Relaxed structures: P4/nmm PbClF(001) on I41/amd YPO4(110)

5 cells of PbClF(001) on 3 of YPO4(110), with [110] along [001]; the film is strained by +4.2% and +0.7% in the plane and −2.9% along its normal. The learned potential PET-MAD placed the film on the substrate, for up to three pairs of terminations. DFT then relaxed up to 6 Å on each side of the interface, with the rest of the substrate held and the rest of the film rigid, and the same atoms of each slab alone.

The interface (30 Cl, 30 F, 96 O, 24 P, 30 Pb and 24 Y atoms), relaxed in r2SCAN+rVV10:
234
Lattice="3.1755 5.1166 0 -13.9543 5.1166 0 0 0 53.76" pbc="T T F"
O -1.206 1.251 7.105
O -7.025 3.856 7.094
O -1.315 3.855 7.094
O -9.451 6.368 7.105
O -3.741 6.368 7.105
O -9.56 8.972 7.094
P -1.267 2.556 7.898
P -9.511 7.673 7.898
P -3.801 7.673 7.898
Y -11.103 5.115 8.101
Y -5.393 5.115 8.101
Y 0.317 5.115 8.101
O -2.545 2.28 8.789
O -5.708 2.838 8.8
O 0.002 2.838 8.8
O -10.789 7.397 8.789
O -5.079 7.397 8.789
O -8.243 7.955 8.8
O -9.491 4.772 9.617
O -3.781 4.772 9.617
O 1.929 4.772 9.617
O -12.714 5.463 9.612
O -7.004 5.463 9.612
O -1.294 5.463 9.612
Y -4.122 2.558 10.428
Y 1.588 2.558 10.428
Y -6.657 7.675 10.428
P -0.001 0.001 10.457
P -8.246 5.117 10.457
P -2.536 5.117 10.457
O -0.208 1.264 11.306
O -8.035 3.852 11.303
O -2.326 3.852 11.303
O -8.452 6.381 11.306
O -2.742 6.381 11.306
O -10.57 8.969 11.303
O -3.069 1.261 12.024
O -5.175 3.855 12.024
O 0.535 3.855 12.024
O -11.313 6.378 12.024
O -5.603 6.378 12.024
O -7.71 8.971 12.024
Y -6.977 2.558 12.88
Y -1.267 2.558 12.88
P -11.099 5.117 12.88
P -5.389 5.117 12.88
P 0.32 5.117 12.88
Y -9.512 7.675 12.88
O -12.327 4.753 13.731
O -6.617 4.753 13.731
O -0.907 4.753 13.731
O -9.872 5.481 13.731
O -4.162 5.481 13.731
O 1.548 5.481 13.731
O -5.35 2.194 14.455
O 0.36 2.194 14.455
O -2.895 2.922 14.455
O -7.884 7.311 14.455
O -11.139 8.039 14.455
O -5.429 8.039 14.455
Y 0 0 15.306
P -4.122 2.558 15.306
P 1.588 2.558 15.306
Y -8.244 5.117 15.306
Y -2.534 5.117 15.306
P -6.657 7.675 15.306
O -10.051 3.82 16.157
O -4.341 3.82 16.157
O 1.369 3.82 16.157
O -12.148 6.413 16.157
O -6.438 6.413 16.157
O -0.728 6.413 16.157
O -1.049 1.297 16.881
O -7.196 3.82 16.881
O -1.486 3.82 16.881
O -9.293 6.413 16.881
O -3.583 6.413 16.881
O -9.73 8.936 16.881
P -6.977 2.558 17.732
P -1.267 2.558 17.732
Y -11.099 5.117 17.732
Y -5.389 5.117 17.732
Y 0.32 5.117 17.732
P -9.512 7.675 17.732
O -2.495 2.194 18.583
O -5.75 2.922 18.583
O -0.04 2.922 18.583
O -10.739 7.311 18.583
O -5.029 7.311 18.583
O -8.284 8.039 18.583
O -9.472 4.753 19.306
O -3.762 4.753 19.306
O 1.948 4.753 19.306
O -12.727 5.481 19.306
O -7.017 5.481 19.306
O -1.307 5.481 19.306
P 0 0 20.157
Y -4.122 2.558 20.157
Y 1.588 2.558 20.157
P -8.244 5.117 20.157
P -2.534 5.117 20.157
Y -6.657 7.675 20.157
O -0.217 1.256 21.037
O -8.035 3.853 21.001
O -2.317 3.86 21.037
O -8.454 6.38 21.001
O -2.76 6.392 20.986
O -10.553 8.957 20.987
O -5.236 3.869 21.681
O -11.253 6.364 21.682
O -5.675 6.4 21.727
O -7.638 8.95 21.727
O -3.079 1.265 21.861
O 0.544 3.852 21.861
P -11.037 5.115 22.549
P -5.452 5.118 22.549
Y -9.45 7.669 22.552
Y -3.864 7.681 22.552
Y -1.267 2.558 22.706
P 0.32 5.117 22.721
O -12.312 4.749 23.332
O -4.177 5.485 23.331
O -6.67 4.76 23.417
O -9.819 5.473 23.417
O -0.912 4.726 23.584
O 1.553 5.507 23.584
O -5.386 2.078 23.963
O -11.102 8.155 23.965
O -7.906 7.322 24.253
O -5.407 8.028 24.254
O 0.399 2.286 24.426
O -2.933 2.83 24.427
P -4.389 2.642 25.018
Y -13.749 5.112 24.973
Y -2.741 5.123 24.972
P -12.1 7.593 25.019
Y -8.245 5.117 25.07
P -6.657 7.675 25.125
O -4.749 4.031 25.478
O -11.742 6.205 25.483
O -10.034 3.842 25.944
O -6.454 6.392 25.944
O 1.97 3.579 26.098
O -1.332 6.656 26.096
Cl -7.406 3.417 27.371
Cl -9.091 6.82 27.372
Cl -3.223 4.494 27.715
Cl -13.283 5.753 27.715
Cl 0.319 5.119 28.06
Pb -10.366 4.531 28.559
Pb -6.136 5.709 28.558
Pb -1.939 6.79 28.675
Pb -11.385 8.57 28.677
Pb -1.278 2.569 29.018
F -8.25 5.117 29.971
F -6.663 7.679 30.016
F -5.719 3.822 30.094
F -4.117 6.306 30.075
F -10.78 6.422 30.087
F -9.205 9.045 30.075
F -0.845 0.472 30.286
F -3.268 2.189 30.28
F 0.717 2.927 30.277
F -1.7 4.662 30.297
Pb -7.756 3.15 31.471
Pb -8.743 7.088 31.472
Pb -3.733 4.27 31.637
Pb -12.764 5.966 31.636
Pb 0.318 5.119 31.68
Cl -1.272 2.56 32.601
Cl -10.28 4.607 32.601
Cl -6.219 5.63 32.601
Cl -2.158 6.654 32.601
Cl -11.165 8.7 32.601
Cl -7.805 3.074 34.703
Cl -3.744 4.098 34.703
Cl 0.317 5.121 34.703
Cl -12.751 6.144 34.703
Cl -8.69 7.168 34.703
Pb -1.271 2.563 35.711
Pb -10.279 4.61 35.711
Pb -6.218 5.633 35.711
Pb -2.157 6.656 35.711
Pb -11.164 8.703 35.711
F -0.829 0.515 37.144
F -3.303 2.049 37.141
F 0.758 3.072 37.141
F -5.775 3.585 37.144
F -1.714 4.609 37.144
F -8.25 5.119 37.141
F -4.189 6.142 37.141
F -10.722 6.655 37.144
F -6.661 7.679 37.144
F -9.135 9.212 37.141
Pb -7.806 3.077 38.572
Pb -3.744 4.1 38.572
Pb 0.317 5.124 38.572
Pb -12.752 6.147 38.572
Pb -8.691 7.17 38.572
Cl -1.272 2.56 39.583
Cl -10.28 4.607 39.583
Cl -6.219 5.63 39.583
Cl -2.158 6.654 39.583
Cl -11.165 8.7 39.583
Cl -7.805 3.074 41.685
Cl -3.744 4.098 41.685
Cl 0.317 5.121 41.685
Cl -12.751 6.144 41.685
Cl -8.69 7.168 41.685
Pb -1.272 2.566 42.716
Pb -10.28 4.612 42.716
Pb -6.219 5.636 42.716
Pb -2.158 6.659 42.716
Pb -11.165 8.706 42.716
F -0.829 0.519 44.145
F -3.299 2.049 44.144
F 0.762 3.073 44.144
F -5.775 3.589 44.145
F -1.714 4.613 44.145
F -8.246 5.119 44.144
F -4.185 6.143 44.144
F -10.722 6.659 44.145
F -6.661 7.683 44.145
F -9.131 9.213 44.144
Pb -7.822 3.07 45.586
Pb -3.761 4.093 45.586
Pb 0.3 5.117 45.586
Pb -12.769 6.14 45.586
Pb -8.708 7.163 45.586
Cl -1.264 2.567 46.618
Cl -10.271 4.613 46.618
Cl -6.21 5.637 46.618
Cl -2.149 6.66 46.618
Cl -11.157 8.707 46.618

The strained slab of P4/nmm PbClF(001) alone (30 Cl, 30 F and 30 Pb atoms), relaxed in r2SCAN+rVV10:
90
Lattice="3.1755 5.1166 0 -13.9543 5.1166 0 0 0 32" pbc="T T F"
Cl -7.851 3 6.528
Cl -3.796 4.022 6.536
Cl 0.269 5.045 6.553
Cl -12.798 6.069 6.568
Cl -8.743 7.101 6.558
Pb -1.187 2.709 7.596
Pb -10.19 4.755 7.588
Pb -6.136 5.776 7.591
Pb -2.074 6.799 7.591
Pb -11.082 8.849 7.597
F -0.818 0.515 9.032
F -3.313 2.067 9.022
F 0.747 3.097 9.033
F -5.769 3.585 9.032
F -1.702 4.608 9.043
F -8.258 5.133 9.029
F -4.198 6.159 9.033
F -10.705 6.655 9.032
F -6.645 7.682 9.034
F -9.139 9.227 9.023
Pb -7.781 3.12 10.465
Pb -3.724 4.139 10.461
Pb 0.342 5.174 10.459
Pb -12.73 6.19 10.454
Pb -8.664 7.213 10.46
Cl -1.277 2.559 11.479
Cl -10.285 4.606 11.479
Cl -6.224 5.629 11.479
Cl -2.162 6.653 11.479
Cl -11.17 8.699 11.479
Cl -7.81 3.073 13.581
Cl -3.749 4.097 13.581
Cl 0.313 5.12 13.581
Cl -12.756 6.143 13.581
Cl -8.695 7.167 13.581
Pb -1.276 2.562 14.589
Pb -10.284 4.609 14.589
Pb -6.223 5.632 14.589
Pb -2.161 6.655 14.589
Pb -11.169 8.702 14.589
F -0.834 0.515 16.022
F -3.308 2.048 16.019
F 0.753 3.072 16.019
F -5.78 3.584 16.022
F -1.719 4.608 16.022
F -8.255 5.118 16.019
F -4.194 6.141 16.019
F -10.727 6.654 16.022
F -6.666 7.678 16.022
F -9.14 9.211 16.019
Pb -7.81 3.076 17.45
Pb -3.749 4.099 17.45
Pb 0.312 5.123 17.45
Pb -12.757 6.146 17.45
Pb -8.696 7.169 17.45
Cl -1.277 2.559 18.46
Cl -10.285 4.606 18.46
Cl -6.224 5.629 18.46
Cl -2.162 6.653 18.46
Cl -11.17 8.699 18.46
Cl -7.81 3.073 20.563
Cl -3.749 4.097 20.563
Cl 0.313 5.12 20.563
Cl -12.756 6.143 20.563
Cl -8.695 7.167 20.563
Pb -1.277 2.565 21.594
Pb -10.285 4.612 21.594
Pb -6.224 5.635 21.594
Pb -2.163 6.658 21.594
Pb -11.17 8.705 21.594
F -0.833 0.518 23.023
F -3.304 2.048 23.022
F 0.757 3.072 23.022
F -5.78 3.588 23.023
F -1.719 4.612 23.023
F -8.251 5.118 23.022
F -4.19 6.142 23.022
F -10.727 6.658 23.023
F -6.666 7.682 23.023
F -9.136 9.212 23.022
Pb -7.827 3.069 24.464
Pb -3.766 4.092 24.464
Pb 0.295 5.116 24.464
Pb -12.774 6.139 24.464
Pb -8.713 7.162 24.464
Cl -1.268 2.566 25.495
Cl -10.276 4.612 25.495
Cl -6.215 5.636 25.495
Cl -2.154 6.659 25.495
Cl -11.162 8.706 25.495
